Relaxed structures from a DFT study of acac adsorbed on Co/Si-terminated CoSi2(110)

They can include metastable forms and reference structures, such as a clean host or a free molecule. Learned potentials proposed many of the starting structures, and made any amorphous part.

A slab (C5Co30H7O2Si60), relaxed in rev-vdW-DF2 with the first 54 atoms held:
104
Lattice="11.3475 0 0 -3.7825 10.6985 0 0 0 25" pbc="T T F"
Co 0 0 6
Si 6.935 0.446 6
Si 9.456 1.337 6
Co 5.043 1.783 6
Si 0.63 2.229 6
Si 3.152 3.12 6
Co -1.261 3.566 6
Si 5.674 4.012 6
Si 8.195 4.904 6
Co 3.783 5.349 6
Si -0.63 5.795 6
Si 1.891 6.687 6
Co -2.522 7.132 6
Si 4.413 7.578 6
Si 6.935 8.47 6
Co 2.522 8.915 6
Si -1.891 9.361 6
Si 0.63 10.253 6
Si 1.261 0.446 7.891
Co 8.195 0.892 7.891
Si 3.783 1.337 7.891
Si 6.304 2.229 7.891
Co 1.891 2.675 7.891
Si 8.826 3.12 7.891
Si 0 4.012 7.891
Co 6.935 4.458 7.891
Si 2.522 4.904 7.891
Si 5.043 5.795 7.891
Co 0.63 6.241 7.891
Si 7.565 6.687 7.891
Si -1.261 7.578 7.891
Co 5.674 8.024 7.891
Si 1.261 8.47 7.891
Si 3.782 9.361 7.891
Co -0.63 9.807 7.891
Si 6.304 10.253 7.891
Co 0 0 9.783
Si 6.935 0.446 9.783
Si 9.456 1.337 9.783
Co 5.043 1.783 9.783
Si 0.63 2.229 9.783
Si 3.152 3.12 9.783
Co -1.261 3.566 9.783
Si 5.674 4.012 9.783
Si 8.195 4.904 9.783
Co 3.783 5.349 9.783
Si -0.63 5.795 9.783
Si 1.891 6.687 9.783
Co -2.522 7.132 9.783
Si 4.413 7.578 9.783
Si 6.935 8.47 9.783
Co 2.522 8.915 9.783
Si -1.891 9.361 9.783
Si 0.63 10.253 9.783
Co 6.899 4.45 11.609
Co 0.627 6.235 11.589
Co 5.717 8.026 11.613
Si 6.254 10.25 11.594
Si 1.246 0.441 11.713
Co 8.177 0.89 11.654
Si 3.781 1.33 11.73
Si 6.296 2.231 11.677
Co 1.887 2.683 11.736
Si 8.789 3.125 11.675
Si -0.02 4.03 11.711
Si 2.511 4.931 11.677
Si 5.053 5.815 11.665
Si 7.57 6.658 11.679
Si -1.256 7.54 11.707
Si 1.28 8.435 11.681
Si 3.814 9.344 11.665
Co -0.631 9.785 11.738
Co 7.344 10.623 13.433
Si 0.473 2.176 13.497
Si 3.234 3.274 13.513
Co 9.95 3.703 13.543
Co 3.769 5.576 13.509
Co 8.839 6.922 13.54
Co 2.679 8.729 13.519
Si -2.036 9.298 13.5
Si 0.796 10.176 13.511
Si 6.936 0.346 13.558
Si 9.392 1.458 13.603
Co 5.072 1.78 13.592
Si 5.608 4.071 13.58
Si 7.925 4.803 13.645
Si -0.499 5.825 13.589
Si 1.744 6.63 13.597
Si 7.011 8.331 13.629
Si 4.702 7.669 13.652
O 1.256 1.961 14.977
O -1.564 9.933 14.99
C 3.694 1.285 15.08
C 2.612 2.374 15.141
C -0.247 10.457 15.147
H 4.513 1.576 15.767
H 2.009 4.067 16.336
H 0.359 8.758 16.331
C 2.703 3.217 16.409
C 0.359 9.855 16.41
H 3.72 3.609 16.557
H 1.396 10.194 16.557
H 2.425 2.604 17.281
H -0.242 10.15 17.285

A slab (C5Co30H7O2Si60), relaxed in rev-vdW-DF2 with the first 54 atoms held:
104
Lattice="11.3475 0 0 -3.7825 10.6985 0 0 0 25" pbc="T T F"
Co 0 0 6
Si 6.935 0.446 6
Si 9.456 1.337 6
Co 5.043 1.783 6
Si 0.63 2.229 6
Si 3.152 3.12 6
Co -1.261 3.566 6
Si 5.674 4.012 6
Si 8.195 4.904 6
Co 3.783 5.349 6
Si -0.63 5.795 6
Si 1.891 6.687 6
Co -2.522 7.132 6
Si 4.413 7.578 6
Si 6.935 8.47 6
Co 2.522 8.915 6
Si -1.891 9.361 6
Si 0.63 10.253 6
Si 1.261 0.446 7.891
Co 8.195 0.892 7.891
Si 3.783 1.337 7.891
Si 6.304 2.229 7.891
Co 1.891 2.675 7.891
Si 8.826 3.12 7.891
Si 0 4.012 7.891
Co 6.935 4.458 7.891
Si 2.522 4.904 7.891
Si 5.043 5.795 7.891
Co 0.63 6.241 7.891
Si 7.565 6.687 7.891
Si -1.261 7.578 7.891
Co 5.674 8.024 7.891
Si 1.261 8.47 7.891
Si 3.782 9.361 7.891
Co -0.63 9.807 7.891
Si 6.304 10.253 7.891
Co 0 0 9.783
Si 6.935 0.446 9.783
Si 9.456 1.337 9.783
Co 5.043 1.783 9.783
Si 0.63 2.229 9.783
Si 3.152 3.12 9.783
Co -1.261 3.566 9.783
Si 5.674 4.012 9.783
Si 8.195 4.904 9.783
Co 3.783 5.349 9.783
Si -0.63 5.795 9.783
Si 1.891 6.687 9.783
Co -2.522 7.132 9.783
Si 4.413 7.578 9.783
Si 6.935 8.47 9.783
Co 2.522 8.915 9.783
Si -1.891 9.361 9.783
Si 0.63 10.253 9.783
Co 8.212 0.906 11.578
Si 3.749 1.304 11.638
Co 1.931 2.701 11.6
Co 0.669 6.222 11.633
Si -1.233 7.554 11.648
Si 1.202 8.462 11.641
Co -0.681 9.793 11.616
Si 1.258 0.491 11.671
Si 6.314 2.162 11.672
Si 8.861 3.1 11.69
Si 0.044 4.002 11.679
Si 2.58 4.919 11.746
Si 5.048 5.811 11.708
Si 7.542 6.685 11.696
Co 5.656 8.053 11.749
Si 3.751 9.417 11.666
Si 6.306 10.286 11.707
Co 6.899 4.415 11.791
Si 8.434 4.896 13.419
Co -0.004 0.251 13.52
Co 5.031 1.428 13.477
Co -2.434 7.129 13.473
Si 4.151 7.739 13.49
Co 2.273 9.154 13.482
Si 7.094 0.488 13.576
Si 9.321 1.317 13.574
Si 3.211 3.031 13.556
Co -1.121 3.44 13.557
Si 5.589 3.677 13.579
Co 3.869 5.35 13.63
Si -0.538 5.732 13.576
Si 1.874 6.771 13.583
Si 7.01 8.598 13.56
Si -2.013 9.433 13.598
Si 0.926 2.352 13.671
Si 0.227 10.101 13.771
H 6.323 6.132 14.438
C 5.369 6.226 14.975
O 6.324 8.411 15.097
O 5.855 3.947 15.249
C 5.076 7.695 15.185
C 4.968 5.01 15.533
C 4.332 8.129 16.426
H 4.217 9.222 16.416
H 3.328 7.682 16.465
H 3.558 3.781 16.578
C 4.072 4.745 16.7
H 3.324 5.534 16.832
H 4.891 7.841 17.331
H 4.691 4.681 17.612

A slab (C5Co30H7O2Si60), relaxed in rev-vdW-DF2 with the first 54 atoms held:
104
Lattice="11.3475 0 0 -3.7825 10.6985 0 0 0 25" pbc="T T F"
Co 0 0 6
Si 6.935 0.446 6
Si 9.456 1.337 6
Co 5.043 1.783 6
Si 0.63 2.229 6
Si 3.152 3.12 6
Co -1.261 3.566 6
Si 5.674 4.012 6
Si 8.195 4.904 6
Co 3.783 5.349 6
Si -0.63 5.795 6
Si 1.891 6.687 6
Co -2.522 7.132 6
Si 4.413 7.578 6
Si 6.935 8.47 6
Co 2.522 8.915 6
Si -1.891 9.361 6
Si 0.63 10.253 6
Si 1.261 0.446 7.891
Co 8.195 0.892 7.891
Si 3.783 1.337 7.891
Si 6.304 2.229 7.891
Co 1.891 2.675 7.891
Si 8.826 3.12 7.891
Si 0 4.012 7.891
Co 6.935 4.458 7.891
Si 2.522 4.904 7.891
Si 5.043 5.795 7.891
Co 0.63 6.241 7.891
Si 7.565 6.687 7.891
Si -1.261 7.578 7.891
Co 5.674 8.024 7.891
Si 1.261 8.47 7.891
Si 3.782 9.361 7.891
Co -0.63 9.807 7.891
Si 6.304 10.253 7.891
Co 0 0 9.783
Si 6.935 0.446 9.783
Si 9.456 1.337 9.783
Co 5.043 1.783 9.783
Si 0.63 2.229 9.783
Si 3.152 3.12 9.783
Co -1.261 3.566 9.783
Si 5.674 4.012 9.783
Si 8.195 4.904 9.783
Co 3.783 5.349 9.783
Si -0.63 5.795 9.783
Si 1.891 6.687 9.783
Co -2.522 7.132 9.783
Si 4.413 7.578 9.783
Si 6.935 8.47 9.783
Co 2.522 8.915 9.783
Si -1.891 9.361 9.783
Si 0.63 10.253 9.783
Co 8.216 0.889 11.618
Co 6.962 4.452 11.622
Si 5.08 5.789 11.623
Si 7.513 6.698 11.642
Co 5.63 8.024 11.608
Co -0.604 9.828 11.588
Si 1.278 0.405 11.678
Si 3.814 1.327 11.691
Si 6.336 2.225 11.691
Si 8.844 3.116 11.72
Si 2.51 4.908 11.69
Co 0.591 6.237 11.746
Si -1.285 7.642 11.671
Si 1.256 8.465 11.698
Si 3.759 9.365 11.695
Si 6.286 10.228 11.657
Co 1.854 2.656 11.752
Si -0.049 4.007 11.794
Si 3.352 3.149 13.38
Si 0.531 2.092 13.522
Co 3.954 5.323 13.46
Si -0.905 5.929 13.475
Co 8.604 7.399 13.482
Co 2.503 8.938 13.535
Co 7.577 10.468 13.508
Si 7.055 0.448 13.576
Si 9.478 1.23 13.561
Co 5.13 1.742 13.564
Si 5.805 3.96 13.6
Si 8.114 5.061 13.573
Si 1.979 6.581 13.576
Si 4.354 7.58 13.604
Si -1.713 9.459 13.586
Si 0.604 10.239 13.554
Co 9.972 3.547 13.679
Si 6.575 8.406 13.711
O 1.382 5.849 14.987
O 1.003 2.709 15.056
C -0.032 5.828 15.205
C -0.213 3.154 15.582
C -0.636 4.483 15.563
H -0.041 7.868 15.915
H 10.556 1.162 16.207
H -1.539 4.625 16.167
C -0.391 6.879 16.247
H -1.478 6.935 16.404
C 10.549 2.194 16.586
H 9.523 2.467 16.867
H 0.099 6.634 17.205
H -0.163 2.22 17.488

A slab (C5Co30H7O2Si60), relaxed in rev-vdW-DF2 with the first 54 atoms held:
104
Lattice="11.3475 0 0 -3.7825 10.6985 0 0 0 25" pbc="T T F"
Co 0 0 6
Si 6.935 0.446 6
Si 9.456 1.337 6
Co 5.043 1.783 6
Si 0.63 2.229 6
Si 3.152 3.12 6
Co -1.261 3.566 6
Si 5.674 4.012 6
Si 8.195 4.904 6
Co 3.783 5.349 6
Si -0.63 5.795 6
Si 1.891 6.687 6
Co -2.522 7.132 6
Si 4.413 7.578 6
Si 6.935 8.47 6
Co 2.522 8.915 6
Si -1.891 9.361 6
Si 0.63 10.253 6
Si 1.261 0.446 7.891
Co 8.195 0.892 7.891
Si 3.783 1.337 7.891
Si 6.304 2.229 7.891
Co 1.891 2.675 7.891
Si 8.826 3.12 7.891
Si 0 4.012 7.891
Co 6.935 4.458 7.891
Si 2.522 4.904 7.891
Si 5.043 5.795 7.891
Co 0.63 6.241 7.891
Si 7.565 6.687 7.891
Si -1.261 7.578 7.891
Co 5.674 8.024 7.891
Si 1.261 8.47 7.891
Si 3.782 9.361 7.891
Co -0.63 9.807 7.891
Si 6.304 10.253 7.891
Co 0 0 9.783
Si 6.935 0.446 9.783
Si 9.456 1.337 9.783
Co 5.043 1.783 9.783
Si 0.63 2.229 9.783
Si 3.152 3.12 9.783
Co -1.261 3.566 9.783
Si 5.674 4.012 9.783
Si 8.195 4.904 9.783
Co 3.783 5.349 9.783
Si -0.63 5.795 9.783
Si 1.891 6.687 9.783
Co -2.522 7.132 9.783
Si 4.413 7.578 9.783
Si 6.935 8.47 9.783
Co 2.522 8.915 9.783
Si -1.891 9.361 9.783
Si 0.63 10.253 9.783
Co 8.175 0.905 11.604
Co 1.874 2.649 11.59
Co 6.972 4.468 11.585
Si 1.2 8.485 11.607
Si 3.786 9.399 11.639
Si 1.215 0.435 11.712
Si 3.783 1.363 11.686
Si 6.291 2.251 11.684
Si 8.844 3.109 11.707
Si 0 3.966 11.699
Si 5.072 5.759 11.714
Si 7.593 6.69 11.717
Si -1.238 7.582 11.66
Co 5.675 8.018 11.728
Co -0.664 9.827 11.658
Si 6.284 10.261 11.697
Si 2.583 4.852 11.755
Co 0.686 6.219 11.794
Si 4.241 7.581 13.388
Co 2.405 8.981 13.391
Si 6.859 0.515 13.522
Si -0.69 5.647 13.5
Co -2.397 7.102 13.521
Si 0.617 10.39 13.54
Co 11.299 0.013 13.564
Si 9.323 1.234 13.577
Co 5.002 1.949 13.571
Si 0.697 2.222 13.585
Si 2.985 3.023 13.572
Co 10.102 3.448 13.572
Si 5.944 4.039 13.578
Si 8.226 4.854 13.568
Si 2.019 6.678 13.602
Si 6.97 8.382 13.621
Si -1.95 9.351 13.559
Co 3.934 5.106 13.676
O 6.342 7.709 15.054
C 4.905 7.538 15.184
O 2.058 6.359 15.293
C 4.528 6.092 15.484
C 3.203 5.579 15.587
H 4.624 9.548 15.937
H 5.292 5.526 16.029
C 4.388 8.513 16.23
H 2.003 3.921 16.283
H 3.299 8.416 16.352
C 2.882 4.504 16.589
H 3.735 3.827 16.736
H 4.874 8.301 17.197
H 2.648 4.988 17.554
